Relaxed structures: P63/mmc Re(0001) on Fm-3m CaS(100)

12 cells of Re(0001) on 5 of CaS(100), with [11-20] along [001]; the film is strained by +3.3% and −0.6% in the plane and −0.8% along its normal. The learned potential PET-MAD placed the film on the substrate, for up to three pairs of terminations. DFT then relaxed up to 6 Å on each side of the interface, with the rest of the substrate held and the rest of the film rigid, and the same atoms of each slab alone.

The interface (Ca35Re72S35), relaxed in r2SCAN+rVV10:
142
Lattice="4.0193 4.0193 0 -12.0579 8.0386 0 0 0 44.8" pbc="T T F"
S -2.006 2.008 7.127
S -6.026 6.027 7.127
S -2.006 6.027 7.127
S -10.045 10.046 7.127
S -6.026 10.046 7.127
Ca -4.016 4.017 7.208
Ca 0.003 4.017 7.208
Ca -12.054 8.036 7.208
Ca -8.035 8.036 7.208
Ca -4.016 8.036 7.208
S 0 -0.001 10.001
Ca -2.007 2.009 9.967
S -4.019 4.019 10.001
S 0 4.019 10.001
Ca -6.027 6.028 9.967
Ca -2.007 6.028 9.967
S -8.038 8.038 10.001
S -4.019 8.038 10.001
Ca -10.046 10.047 9.967
Ca -6.027 10.048 9.967
Ca 0 0 12.824
S -2.01 2.01 12.824
S 2.01 2.01 12.824
Ca -4.019 4.019 12.824
Ca 0 4.019 12.824
S -6.029 6.029 12.824
S -2.01 6.029 12.824
Ca -8.039 8.039 12.824
Ca -4.019 8.039 12.824
S -6.029 10.048 12.824
S 0 0 15.666
Ca -2.01 2.01 15.666
Ca 2.01 2.01 15.666
S -4.019 4.019 15.666
S 0 4.019 15.666
Ca -6.029 6.029 15.666
Ca -2.01 6.029 15.666
S -8.039 8.039 15.666
S -4.019 8.039 15.666
Ca -6.029 10.048 15.666
Ca 0 0 18.508
S -2.01 2.01 18.508
S 2.01 2.01 18.508
Ca -4.019 4.019 18.508
Ca 0 4.019 18.508
S -6.029 6.029 18.508
S -2.01 6.029 18.508
Ca -8.039 8.039 18.508
Ca -4.019 8.039 18.508
S -6.029 10.048 18.508
Ca -2.01 2.011 21.349
S -4.002 4.003 21.329
Ca -2.019 6.039 21.338
S -4.016 8.036 21.29
S -8.05 8.051 21.327
Ca -6.016 10.036 21.337
S -0.017 0.018 21.36
S 0.022 3.998 21.352
Ca -6.026 6.027 21.367
Ca -10.039 10.04 21.357
Ca -4.025 4.027 24.136
Ca -0.074 4.095 24.135
S -2.055 6.075 24.073
Ca -8.012 8.013 24.134
Ca -4.02 8.042 24.094
S -5.973 9.993 24.064
Ca -7.952 11.975 24.154
S -6.016 6.019 24.358
S -2.011 2.013 24.523
S -10.029 10.032 24.547
Re -2.316 6.341 26.675
Re -5.731 9.756 26.665
Re -1.03 1.037 26.836
Re 1.029 2.996 26.826
Re -1.686 3.647 26.842
Re -6.985 5.064 26.803
Re 0.379 5.709 26.842
Re -5.057 6.987 26.802
Re -10.374 8.416 26.827
Re -8.411 10.382 26.827
Re -4.353 4.356 26.946
Re -7.696 7.704 26.934
Re -3.463 7.49 28.847
Re 0.542 1.463 28.903
Re -2.135 2.141 28.919
Re 2.563 3.483 28.902
Re -0.122 4.148 28.897
Re -2.778 4.848 28.902
Re -5.499 5.508 28.931
Re -8.189 6.119 28.882
Re -0.82 6.803 28.901
Re -6.112 8.197 28.881
Re -8.832 8.84 28.924
Re -6.813 10.838 28.867
Re -1.003 1.002 31.198
Re 1.001 3.017 31.201
Re -1.678 3.683 31.196
Re -4.35 4.348 31.183
Re -7.036 5.022 31.184
Re 0.333 5.694 31.196
Re -2.355 6.372 31.204
Re -5.024 7.033 31.185
Re -7.699 7.699 31.177
Re -10.386 8.37 31.192
Re -5.7 9.717 31.201
Re -8.372 10.383 31.193
Re 0.525 1.482 33.326
Re -2.155 2.151 33.326
Re 2.535 3.491 33.326
Re -0.145 4.161 33.326
Re -2.824 4.831 33.326
Re -5.504 5.501 33.326
Re -8.184 6.171 33.326
Re -0.815 6.84 33.326
Re -3.494 7.51 33.326
Re -6.174 8.18 33.326
Re -8.853 8.85 33.326
Re -6.844 10.86 33.326
Re -1.024 1.022 35.576
Re 0.985 3.032 35.576
Re -1.694 3.702 35.576
Re -4.374 4.372 35.576
Re -7.053 5.042 35.576
Re 0.316 5.711 35.576
Re -2.364 6.381 35.576
Re -5.043 7.051 35.576
Re -7.723 7.721 35.576
Re -10.402 8.391 35.576
Re -5.713 9.731 35.576
Re -8.393 10.401 35.576
Re 0.522 1.486 37.662
Re -2.157 2.156 37.662
Re 2.532 3.496 37.662
Re -0.147 4.165 37.662
Re -2.827 4.835 37.662
Re -5.507 5.505 37.662
Re -8.186 6.175 37.662
Re -0.817 6.845 37.662
Re -3.497 7.515 37.662
Re -6.176 8.185 37.662
Re -8.856 8.855 37.662
Re -6.846 10.864 37.662

The strained slab of P63/mmc Re(0001) alone (Re72), relaxed in r2SCAN+rVV10:
72
Lattice="4.0193 4.0193 0 -12.0579 8.0386 0 0 0 24" pbc="T T F"
Re -0.974 1 6.597
Re 1.036 3.009 6.597
Re -1.644 3.679 6.597
Re -4.324 4.349 6.597
Re -7.003 5.019 6.597
Re 0.366 5.689 6.597
Re -2.314 6.359 6.597
Re -4.993 7.029 6.597
Re -7.673 7.699 6.597
Re -10.352 8.369 6.597
Re -5.663 9.708 6.597
Re -8.343 10.378 6.597
Re 0.577 1.462 8.661
Re -2.103 2.132 8.661
Re 2.586 3.472 8.661
Re -0.093 4.141 8.661
Re -2.773 4.811 8.661
Re -5.452 5.481 8.661
Re -8.132 6.151 8.661
Re -0.763 6.821 8.661
Re -3.443 7.491 8.661
Re -6.122 8.161 8.661
Re -8.802 8.831 8.661
Re -6.792 10.84 8.661
Re -0.973 0.98 10.951
Re 1.037 2.989 10.951
Re -1.642 3.659 10.951
Re -4.322 4.329 10.951
Re -7.001 4.999 10.951
Re 0.367 5.669 10.951
Re -2.312 6.339 10.951
Re -4.992 7.009 10.951
Re -7.671 7.678 10.951
Re -10.351 8.348 10.951
Re -5.662 9.688 10.951
Re -8.341 10.358 10.951
Re 0.559 1.458 13.09
Re -2.12 2.128 13.09
Re 2.569 3.467 13.09
Re -0.11 4.137 13.09
Re -2.79 4.807 13.09
Re -5.47 5.477 13.09
Re -8.149 6.147 13.09
Re -0.78 6.817 13.09
Re -3.46 7.487 13.09
Re -6.139 8.157 13.09
Re -8.819 8.826 13.09
Re -6.809 10.836 13.09
Re -0.99 0.999 15.34
Re 1.02 3.008 15.34
Re -1.66 3.678 15.34
Re -4.339 4.348 15.34
Re -7.019 5.018 15.34
Re 0.35 5.688 15.34
Re -2.329 6.358 15.34
Re -5.009 7.027 15.34
Re -7.689 7.697 15.34
Re -10.368 8.367 15.34
Re -5.679 9.707 15.34
Re -8.358 10.377 15.34
Re 0.557 1.462 17.426
Re -2.123 2.132 17.426
Re 2.566 3.472 17.426
Re -0.113 4.142 17.426
Re -2.793 4.812 17.426
Re -5.472 5.482 17.426
Re -8.152 6.151 17.426
Re -0.783 6.821 17.426
Re -3.462 7.491 17.426
Re -6.142 8.161 17.426
Re -8.822 8.831 17.426
Re -6.812 10.841 17.426
